Relaxed structures from a DFT study of CHCC adsorbed on N-terminated ε-TaN(10-11)

They can include metastable forms and reference structures, such as a clean host or a free molecule. Learned potentials proposed many of the starting structures, and made any amorphous part.

A slab (C3HN48Ta48), relaxed in rev-vdW-DF2 with the first 56 atoms held:
100
Lattice="10.7408 0 0 0 10.4199 0 0 0 25" pbc="T T F"
N 3.712 1.023 6
N 9.083 3.628 6
N 3.712 6.233 6
N 9.083 8.838 6
Ta 5.541 0 6.553
Ta 0.17 2.605 6.553
Ta 5.541 5.21 6.553
Ta 0.17 7.815 6.553
Ta 2.224 0 6.961
N 7.594 0.559 6.961
Ta 7.594 2.605 6.961
N 2.224 3.164 6.961
Ta 2.224 5.21 6.961
N 7.594 5.769 6.961
Ta 7.594 7.815 6.961
N 2.224 8.374 6.961
Ta 9.648 0 7.369
Ta 4.277 2.605 7.369
Ta 9.648 5.21 7.369
Ta 4.277 7.815 7.369
N 0.735 1.023 7.922
N 6.106 3.628 7.922
N 0.735 6.233 7.922
N 6.106 8.838 7.922
N 5.292 1.023 8.447
N 10.662 3.628 8.447
N 5.292 6.233 8.447
N 10.662 8.838 8.447
Ta 7.12 0 9
Ta 1.75 2.605 9
Ta 7.12 5.21 9
Ta 1.75 7.815 9
Ta 3.803 0 9.408
N 9.174 0.559 9.408
Ta 9.174 2.605 9.408
N 3.803 3.164 9.408
Ta 3.803 5.21 9.408
N 9.174 5.769 9.408
Ta 9.174 7.815 9.408
N 3.803 8.374 9.408
Ta 0.486 0 9.816
Ta 5.857 2.605 9.816
Ta 0.486 5.21 9.816
Ta 5.857 7.815 9.816
N 2.315 1.023 10.369
N 7.685 3.628 10.369
N 2.315 6.233 10.369
N 7.685 8.838 10.369
N 6.872 1.023 10.894
N 1.501 3.628 10.894
N 6.872 6.233 10.894
N 1.501 8.838 10.894
Ta 8.7 0 11.447
Ta 3.33 2.605 11.447
Ta 8.7 5.21 11.447
Ta 3.33 7.815 11.447
Ta 5.391 5.203 11.849
Ta 0.019 7.797 11.845
N 0.008 0.554 11.857
Ta 0.01 2.602 11.863
N 5.387 3.16 11.858
N 0.006 5.756 11.86
N 5.39 8.378 11.857
Ta 5.383 10.419 11.85
Ta 2.066 0.003 12.268
Ta 7.444 2.613 12.267
Ta 2.061 5.202 12.263
Ta 7.456 7.816 12.269
N 3.904 1.027 12.799
N 9.258 3.641 12.804
N 3.9 6.232 12.799
N 9.287 8.831 12.814
N 8.419 0.994 13.293
N 3.045 3.607 13.327
N 3.054 8.817 13.333
N 8.429 6.218 13.388
Ta 4.979 2.622 13.94
Ta 10.338 5.17 13.935
Ta 4.99 7.852 13.931
Ta 10.363 10.398 13.905
Ta 1.514 7.766 14.231
N 6.975 8.432 14.238
N 1.628 0.6 14.318
Ta 1.49 2.611 14.267
N 6.989 3.203 14.305
Ta 6.851 5.209 14.259
N 1.617 5.747 14.322
Ta 6.905 0.031 14.358
Ta 3.738 0.039 14.599
Ta 3.725 5.237 14.593
Ta 9.02 2.505 14.686
Ta 9.043 7.861 14.737
N 0.075 8.754 15.082
N 5.352 1 15.182
N 10.714 3.514 15.16
N 5.368 6.189 15.152
C 8.705 0.764 15.832
C 8.556 9.975 16.367
C 8.511 8.708 16.728
H 8.472 8.328 17.75

A slab (C3HN48Ta48), relaxed in rev-vdW-DF2 with the first 56 atoms held:
100
Lattice="10.7408 0 0 0 10.4199 0 0 0 25" pbc="T T F"
N 3.712 1.023 6
N 9.083 3.628 6
N 3.712 6.233 6
N 9.083 8.838 6
Ta 5.541 0 6.553
Ta 0.17 2.605 6.553
Ta 5.541 5.21 6.553
Ta 0.17 7.815 6.553
Ta 2.224 0 6.961
N 7.594 0.559 6.961
Ta 7.594 2.605 6.961
N 2.224 3.164 6.961
Ta 2.224 5.21 6.961
N 7.594 5.769 6.961
Ta 7.594 7.815 6.961
N 2.224 8.374 6.961
Ta 9.648 0 7.369
Ta 4.277 2.605 7.369
Ta 9.648 5.21 7.369
Ta 4.277 7.815 7.369
N 0.735 1.023 7.922
N 6.106 3.628 7.922
N 0.735 6.233 7.922
N 6.106 8.838 7.922
N 5.292 1.023 8.447
N 10.662 3.628 8.447
N 5.292 6.233 8.447
N 10.662 8.838 8.447
Ta 7.12 0 9
Ta 1.75 2.605 9
Ta 7.12 5.21 9
Ta 1.75 7.815 9
Ta 3.803 0 9.408
N 9.174 0.559 9.408
Ta 9.174 2.605 9.408
N 3.803 3.164 9.408
Ta 3.803 5.21 9.408
N 9.174 5.769 9.408
Ta 9.174 7.815 9.408
N 3.803 8.374 9.408
Ta 0.486 0 9.816
Ta 5.857 2.605 9.816
Ta 0.486 5.21 9.816
Ta 5.857 7.815 9.816
N 2.315 1.023 10.369
N 7.685 3.628 10.369
N 2.315 6.233 10.369
N 7.685 8.838 10.369
N 6.872 1.023 10.894
N 1.501 3.628 10.894
N 6.872 6.233 10.894
N 1.501 8.838 10.894
Ta 8.7 0 11.447
Ta 3.33 2.605 11.447
Ta 8.7 5.21 11.447
Ta 3.33 7.815 11.447
Ta 0.015 2.601 11.84
N 5.387 8.378 11.834
Ta 5.379 0.002 11.862
N 0.015 0.559 11.857
N 5.383 3.148 11.866
Ta 5.402 5.187 11.855
N 0.016 5.777 11.86
Ta 0.016 7.818 11.859
Ta 2.071 0.011 12.273
Ta 7.441 2.603 12.258
Ta 2.075 5.213 12.275
Ta 7.444 7.81 12.263
N 3.876 1.033 12.81
N 9.274 3.632 12.787
N 3.933 6.226 12.824
N 9.273 8.844 12.799
N 8.415 1.014 13.328
N 3.021 3.581 13.348
N 3.048 8.8 13.319
N 8.404 6.191 13.355
Ta 10.351 0.033 13.945
Ta 4.973 2.59 13.94
Ta 10.343 5.255 13.932
Ta 5.012 7.856 13.869
Ta 6.868 0.015 14.257
N 1.599 0.627 14.278
Ta 1.455 2.611 14.255
N 7 3.197 14.303
Ta 6.843 5.202 14.279
N 1.639 5.847 14.313
N 7.014 8.416 14.322
Ta 1.503 7.853 14.38
Ta 9.088 2.659 14.588
Ta 3.715 5.191 14.606
Ta 9.107 7.858 14.599
Ta 3.693 10.309 14.678
N 5.371 0.934 15.155
N 10.727 3.617 15.156
N 10.69 8.842 15.198
N 5.457 6.285 15.305
C 3.925 8.191 15.83
C 4.267 6.813 15.873
C 2.825 8.974 16.142
H 2.213 8.868 17.043

A slab (C3HN48Ta48), relaxed in rev-vdW-DF2 with the first 56 atoms held:
100
Lattice="10.7408 0 0 0 10.4199 0 0 0 25" pbc="T T F"
N 3.712 1.023 6
N 9.083 3.628 6
N 3.712 6.233 6
N 9.083 8.838 6
Ta 5.541 0 6.553
Ta 0.17 2.605 6.553
Ta 5.541 5.21 6.553
Ta 0.17 7.815 6.553
Ta 2.224 0 6.961
N 7.594 0.559 6.961
Ta 7.594 2.605 6.961
N 2.224 3.164 6.961
Ta 2.224 5.21 6.961
N 7.594 5.769 6.961
Ta 7.594 7.815 6.961
N 2.224 8.374 6.961
Ta 9.648 0 7.369
Ta 4.277 2.605 7.369
Ta 9.648 5.21 7.369
Ta 4.277 7.815 7.369
N 0.735 1.023 7.922
N 6.106 3.628 7.922
N 0.735 6.233 7.922
N 6.106 8.838 7.922
N 5.292 1.023 8.447
N 10.662 3.628 8.447
N 5.292 6.233 8.447
N 10.662 8.838 8.447
Ta 7.12 0 9
Ta 1.75 2.605 9
Ta 7.12 5.21 9
Ta 1.75 7.815 9
Ta 3.803 0 9.408
N 9.174 0.559 9.408
Ta 9.174 2.605 9.408
N 3.803 3.164 9.408
Ta 3.803 5.21 9.408
N 9.174 5.769 9.408
Ta 9.174 7.815 9.408
N 3.803 8.374 9.408
Ta 0.486 0 9.816
Ta 5.857 2.605 9.816
Ta 0.486 5.21 9.816
Ta 5.857 7.815 9.816
N 2.315 1.023 10.369
N 7.685 3.628 10.369
N 2.315 6.233 10.369
N 7.685 8.838 10.369
N 6.872 1.023 10.894
N 1.501 3.628 10.894
N 6.872 6.233 10.894
N 1.501 8.838 10.894
Ta 8.7 0 11.447
Ta 3.33 2.605 11.447
Ta 8.7 5.21 11.447
Ta 3.33 7.815 11.447
N 0.014 0.556 11.849
Ta 0.01 2.599 11.839
Ta 0.017 7.809 11.845
N 5.385 8.358 11.844
Ta 5.401 10.396 11.839
N 5.366 3.158 11.881
Ta 5.379 5.202 11.862
N 0.016 5.768 11.856
Ta 7.418 2.611 12.279
Ta 2.074 5.225 12.274
Ta 7.444 7.802 12.251
Ta 2.077 10.408 12.266
N 3.937 1.011 12.816
N 9.277 3.624 12.796
N 3.886 6.253 12.793
N 9.268 8.84 12.79
N 8.422 1.018 13.323
N 3.026 3.605 13.334
N 8.429 6.207 13.322
N 3.071 8.818 13.377
Ta 10.338 0.029 13.919
Ta 10.371 5.228 13.941
Ta 5.007 7.778 13.908
Ta 4.944 2.609 14.004
Ta 1.473 7.843 14.247
Ta 6.912 10.36 14.219
N 1.582 0.537 14.266
N 6.997 3.212 14.336
Ta 6.875 5.218 14.259
N 1.602 5.857 14.278
N 7.009 8.335 14.308
Ta 1.536 2.583 14.373
Ta 9.105 2.648 14.601
Ta 9.092 7.84 14.588
Ta 3.7 0.125 14.668
Ta 3.691 5.162 14.719
N 5.531 0.912 15.118
N 5.395 6.173 15.136
N 10.724 3.589 15.18
N 10.717 8.801 15.157
C 3.26 1.943 15.656
C 3.466 3.241 15.99
C 3.04 4.416 16.543
H 2.347 4.487 17.386

A slab (C3HN48Ta48), relaxed in rev-vdW-DF2 with the first 56 atoms held:
100
Lattice="10.7408 0 0 0 10.4199 0 0 0 25" pbc="T T F"
N 3.712 1.023 6
N 9.083 3.628 6
N 3.712 6.233 6
N 9.083 8.838 6
Ta 5.541 0 6.553
Ta 0.17 2.605 6.553
Ta 5.541 5.21 6.553
Ta 0.17 7.815 6.553
Ta 2.224 0 6.961
N 7.594 0.559 6.961
Ta 7.594 2.605 6.961
N 2.224 3.164 6.961
Ta 2.224 5.21 6.961
N 7.594 5.769 6.961
Ta 7.594 7.815 6.961
N 2.224 8.374 6.961
Ta 9.648 0 7.369
Ta 4.277 2.605 7.369
Ta 9.648 5.21 7.369
Ta 4.277 7.815 7.369
N 0.735 1.023 7.922
N 6.106 3.628 7.922
N 0.735 6.233 7.922
N 6.106 8.838 7.922
N 5.292 1.023 8.447
N 10.662 3.628 8.447
N 5.292 6.233 8.447
N 10.662 8.838 8.447
Ta 7.12 0 9
Ta 1.75 2.605 9
Ta 7.12 5.21 9
Ta 1.75 7.815 9
Ta 3.803 0 9.408
N 9.174 0.559 9.408
Ta 9.174 2.605 9.408
N 3.803 3.164 9.408
Ta 3.803 5.21 9.408
N 9.174 5.769 9.408
Ta 9.174 7.815 9.408
N 3.803 8.374 9.408
Ta 0.486 0 9.816
Ta 5.857 2.605 9.816
Ta 0.486 5.21 9.816
Ta 5.857 7.815 9.816
N 2.315 1.023 10.369
N 7.685 3.628 10.369
N 2.315 6.233 10.369
N 7.685 8.838 10.369
N 6.872 1.023 10.894
N 1.501 3.628 10.894
N 6.872 6.233 10.894
N 1.501 8.838 10.894
Ta 8.7 0 11.447
Ta 3.33 2.605 11.447
Ta 8.7 5.21 11.447
Ta 3.33 7.815 11.447
N 0.012 0.557 11.841
Ta 0.017 2.597 11.847
N 5.376 3.157 11.843
Ta 5.382 5.201 11.834
N 10.739 5.765 11.884
Ta 0.019 7.807 11.86
N 5.392 8.366 11.861
Ta 5.392 10.407 11.85
Ta 7.44 2.593 12.245
Ta 2.057 5.21 12.274
Ta 7.446 7.814 12.287
Ta 2.068 10.417 12.253
N 3.897 1.015 12.787
N 9.282 3.634 12.83
N 3.912 6.229 12.793
N 9.27 8.851 12.778
N 8.426 1.012 13.349
N 3.044 3.612 13.327
N 3.053 8.819 13.315
N 8.418 6.206 13.445
Ta 10.348 0.014 13.909
Ta 4.952 2.613 13.915
Ta 4.994 7.826 13.931
Ta 10.367 5.22 13.999
Ta 1.51 2.571 14.232
N 6.928 3.108 14.21
Ta 6.854 0.023 14.27
N 1.637 0.56 14.304
N 1.649 5.82 14.314
Ta 1.518 7.845 14.255
N 6.992 8.441 14.33
Ta 6.852 5.131 14.365
Ta 3.712 0.018 14.594
Ta 3.736 5.251 14.598
Ta 9.033 2.665 14.651
Ta 9.065 7.906 14.658
N 0.082 3.535 15.111
N 0.05 8.855 15.117
N 5.34 0.976 15.159
N 5.365 6.181 15.181
C 8.336 4.391 15.89
C 9.919 6.443 16.045
C 9.091 5.395 16.183
H 10.708 6.684 16.762

A slab (C3HN48Ta48), relaxed in rev-vdW-DF2 with the first 56 atoms held:
100
Lattice="10.7408 0 0 0 10.4199 0 0 0 25" pbc="T T F"
N 3.712 1.023 6
N 9.083 3.628 6
N 3.712 6.233 6
N 9.083 8.838 6
Ta 5.541 0 6.553
Ta 0.17 2.605 6.553
Ta 5.541 5.21 6.553
Ta 0.17 7.815 6.553
Ta 2.224 0 6.961
N 7.594 0.559 6.961
Ta 7.594 2.605 6.961
N 2.224 3.164 6.961
Ta 2.224 5.21 6.961
N 7.594 5.769 6.961
Ta 7.594 7.815 6.961
N 2.224 8.374 6.961
Ta 9.648 0 7.369
Ta 4.277 2.605 7.369
Ta 9.648 5.21 7.369
Ta 4.277 7.815 7.369
N 0.735 1.023 7.922
N 6.106 3.628 7.922
N 0.735 6.233 7.922
N 6.106 8.838 7.922
N 5.292 1.023 8.447
N 10.662 3.628 8.447
N 5.292 6.233 8.447
N 10.662 8.838 8.447
Ta 7.12 0 9
Ta 1.75 2.605 9
Ta 7.12 5.21 9
Ta 1.75 7.815 9
Ta 3.803 0 9.408
N 9.174 0.559 9.408
Ta 9.174 2.605 9.408
N 3.803 3.164 9.408
Ta 3.803 5.21 9.408
N 9.174 5.769 9.408
Ta 9.174 7.815 9.408
N 3.803 8.374 9.408
Ta 0.486 0 9.816
Ta 5.857 2.605 9.816
Ta 0.486 5.21 9.816
Ta 5.857 7.815 9.816
N 2.315 1.023 10.369
N 7.685 3.628 10.369
N 2.315 6.233 10.369
N 7.685 8.838 10.369
N 6.872 1.023 10.894
N 1.501 3.628 10.894
N 6.872 6.233 10.894
N 1.501 8.838 10.894
Ta 8.7 0 11.447
Ta 3.33 2.605 11.447
Ta 8.7 5.21 11.447
Ta 3.33 7.815 11.447
Ta 0.019 7.802 11.846
N 0.007 0.561 11.857
Ta 0.02 2.6 11.855
N 5.383 3.154 11.863
Ta 5.381 5.202 11.864
N 0.014 5.763 11.856
N 5.384 8.365 11.858
Ta 5.397 10.406 11.863
Ta 2.062 0 12.249
Ta 7.431 2.605 12.283
Ta 2.069 5.221 12.269
Ta 7.443 7.809 12.255
N 3.91 1.026 12.792
N 9.287 3.622 12.81
N 3.888 6.249 12.786
N 9.271 8.836 12.787
N 3.04 3.598 13.296
N 8.42 6.21 13.334
N 8.396 0.99 13.354
N 3.051 8.808 13.362
Ta 10.332 0.024 13.921
Ta 10.377 5.207 13.944
Ta 4.992 7.796 13.928
Ta 4.949 2.628 13.958
N 1.611 0.524 14.304
N 6.992 3.215 14.32
Ta 6.86 5.221 14.262
N 1.607 5.826 14.315
Ta 1.469 7.825 14.257
N 7.006 8.4 14.3
Ta 6.859 10.397 14.29
Ta 1.656 2.593 14.473
Ta 3.631 0.05 14.605
Ta 9.139 2.633 14.61
Ta 9.087 7.846 14.585
Ta 3.653 5.161 14.681
N 5.373 6.169 15.143
N 0.037 3.567 15.19
N 10.723 8.794 15.157
N 5.507 1.06 15.364
C 3.519 3.473 15.837
C 3.516 2.112 15.865
C 4.448 1.05 16.331
H 4.606 0.741 17.365
